Relaxed surfaces of NpV2O6 (C2/m)

Miller indices refer to the conventional cell with roughly a = 9.7 Å, b = 3.7 Å, c = 6.8 Å, beta = 119.0°. A slab's termination, or an adsorbate's site, needn't be the most stable one. Unless it was free, the lattice is the bulk crystal's, which may come from another functional.

A (201) slab (8 Np, 48 O and 16 V atoms), relaxed in r2SCAN with the first 32 atoms held:
72
Lattice="7.4846 0 0 1.863 10.0218 0 0 0 26.3603" pbc="T T F"
O 3.757 2.527 11.005
O 7.499 2.527 11.005
O 1.881 8.899 11.552
O 5.623 8.899 11.552
V 3.76 0.891 11.658
V 7.502 0.891 11.658
Np 3.756 4.664 11.729
Np 7.499 4.664 11.729
V 3.753 8.437 11.8
V 7.495 8.437 11.8
O 1.89 0.429 11.907
O 5.632 0.429 11.907
O 3.756 6.802 12.453
O 7.498 6.802 12.453
O 1.898 4.144 12.907
O 5.64 4.144 12.907
O 3.752 1.34 13.454
O 7.494 1.34 13.454
O 3.757 8.704 13.907
O 7.499 8.704 13.907
O 3.76 5.055 14.453
O 7.502 5.055 14.453
Np 1.893 0.82 14.631
Np 5.635 0.82 14.631
V 3.759 7.068 14.56
V 7.502 7.068 14.56
V 1.89 4.593 14.702
V 5.632 4.593 14.702
O 1.889 6.606 14.809
O 5.631 6.606 14.809
O 1.892 2.957 15.355
O 5.635 2.957 15.355
O 3.245 8.93 7.673
O 6.986 8.929 7.673
O 1.822 6.338 8.042
O 5.563 6.338 8.042
O 1.849 2.915 8.58
O 5.592 2.915 8.58
Np 1.773 8.537 8.793
Np 5.515 8.537 8.793
V 1.854 4.897 8.91
V 5.596 4.896 8.91
V 3.718 2.431 9.062
V 7.461 2.431 9.062
O 3.727 4.471 9.206
O 7.47 4.471 9.206
O 3.66 0.605 9.447
O 7.402 0.605 9.447
O 3.795 8.051 9.966
O 7.537 8.051 9.966
O 1.86 5.375 10.671
O 5.602 5.375 10.671
O 0.047 0.109 15.69
O 3.79 0.109 15.69
O 3.718 7.454 16.395
O 7.46 7.454 16.394
O 1.99 4.879 16.913
O 5.732 4.879 16.913
O 1.922 1.013 17.154
O 5.664 1.013 17.154
V 1.931 3.053 17.298
V 5.673 3.053 17.298
V 3.796 0.587 17.451
V 7.538 0.588 17.451
Np 1.997 6.969 17.567
Np 5.739 6.968 17.567
O 3.8 2.569 17.78
O 7.542 2.569 17.78
O 1.95 9.168 18.319
O 5.691 9.168 18.318
O 4.268 6.576 18.687
O 8.011 6.577 18.688

A (201) slab (8 Np, 48 O and 16 V atoms), relaxed in r2SCAN with the first 32 atoms held:
72
Lattice="7.4846 0 0 1.863 10.0218 0 0 0 26.3603" pbc="T T F"
O 3.757 2.527 11.005
O 7.499 2.527 11.005
O 1.881 8.899 11.552
O 5.623 8.899 11.552
V 3.76 0.891 11.658
V 7.502 0.891 11.658
Np 3.756 4.664 11.729
Np 7.499 4.664 11.729
V 3.753 8.437 11.8
V 7.495 8.437 11.8
O 1.89 0.429 11.907
O 5.632 0.429 11.907
O 3.756 6.802 12.453
O 7.498 6.802 12.453
O 1.898 4.144 12.907
O 5.64 4.144 12.907
O 3.752 1.34 13.454
O 7.494 1.34 13.454
O 3.757 8.704 13.907
O 7.499 8.704 13.907
O 3.76 5.055 14.453
O 7.502 5.055 14.453
Np 1.893 0.82 14.631
Np 5.635 0.82 14.631
V 3.759 7.068 14.56
V 7.502 7.068 14.56
V 1.89 4.593 14.702
V 5.632 4.593 14.702
O 1.889 6.606 14.809
O 5.631 6.606 14.809
O 1.892 2.957 15.355
O 5.635 2.957 15.355
O 3.576 8.907 7.723
O 6.97 8.912 7.658
O 5.585 6.242 7.985
O 1.861 6.268 8.002
O 1.759 2.811 8.618
O 5.717 2.798 8.629
Np 1.865 8.511 8.794
Np 5.505 8.496 8.767
V 1.867 4.861 8.882
V 5.609 4.852 8.882
V 3.74 2.356 9.045
V 7.488 2.437 9.13
O 3.739 4.379 9.101
O 7.485 4.472 9.227
O 3.683 0.601 9.5
O 7.468 0.652 9.508
O 3.787 7.971 10.005
O 7.511 8.037 10
O 1.89 5.342 10.644
O 5.586 5.336 10.646
O 0.064 0.148 15.715
O 3.759 0.142 15.717
O 3.726 7.534 16.356
O 7.486 7.469 16.36
O 5.666 4.832 16.852
O 1.966 4.883 16.861
O 5.649 1.012 17.133
V 5.646 3.047 17.23
O 1.911 1.105 17.259
V 1.909 3.128 17.315
V 3.782 0.623 17.479
V 7.525 0.632 17.479
Np 2.007 7.01 17.594
Np 5.648 6.995 17.566
O 3.89 2.673 17.743
O 7.417 2.686 17.731
O 5.652 9.238 18.359
O 1.928 9.264 18.375
O 3.936 6.599 18.637
O 8.027 6.593 18.702

A (20-1) slab (6 Np, 36 O and 12 V atoms), relaxed in r2SCAN with the first 18 atoms held:
54
Lattice="6.5265 0 0 2.1377 7.1728 0 0 0 28.026" pbc="T T F"
O 6.828 1.886 12.3
O 7.897 5.473 12.3
V 4.86 2.476 12.838
V 5.929 6.063 12.838
O 3.101 2.992 13.091
O 4.17 6.579 13.091
O 4.27 0.701 13.359
O 5.339 4.287 13.359
Np 1.709 1.467 14.013
Np 2.778 5.054 14.013
O 5.675 2.234 14.667
O 6.744 5.821 14.667
O 1.386 3.529 14.935
O 2.455 7.115 14.935
V 5.085 0.458 15.188
V 6.154 4.045 15.188
O 3.117 1.048 15.726
O 4.186 4.635 15.726
O 1.743 3.403 7.632
O 2.812 6.989 7.632
O 3.905 0.799 8.205
O 4.974 4.385 8.205
V 5.775 0.244 8.407
V 6.844 3.831 8.407
O 6.01 2.13 8.804
O 7.079 5.717 8.804
Np 3.555 2.863 9.133
Np 4.623 6.449 9.133
O 2.08 1.36 10.054
O 3.149 4.946 10.055
O 6.322 0.08 10.181
O 7.39 3.667 10.181
V 6.883 1.869 10.57
V 7.952 5.456 10.57
O 4.813 2.487 11.077
O 5.881 6.073 11.078
O 5.133 0.448 16.949
O 6.202 4.034 16.948
V 3.063 1.065 17.456
V 4.131 4.652 17.456
O 3.623 2.854 17.845
O 4.693 6.441 17.845
O 1.339 1.575 17.972
O 2.407 5.162 17.971
Np 6.391 0.072 18.892
Np 7.46 3.658 18.893
O 3.935 0.805 19.222
O 5.004 4.391 19.222
V 4.17 2.691 19.619
V 5.239 6.277 19.619
O 6.04 2.136 19.821
O 7.109 5.722 19.821
O 2.745 3.119 20.394
O 3.813 6.704 20.394
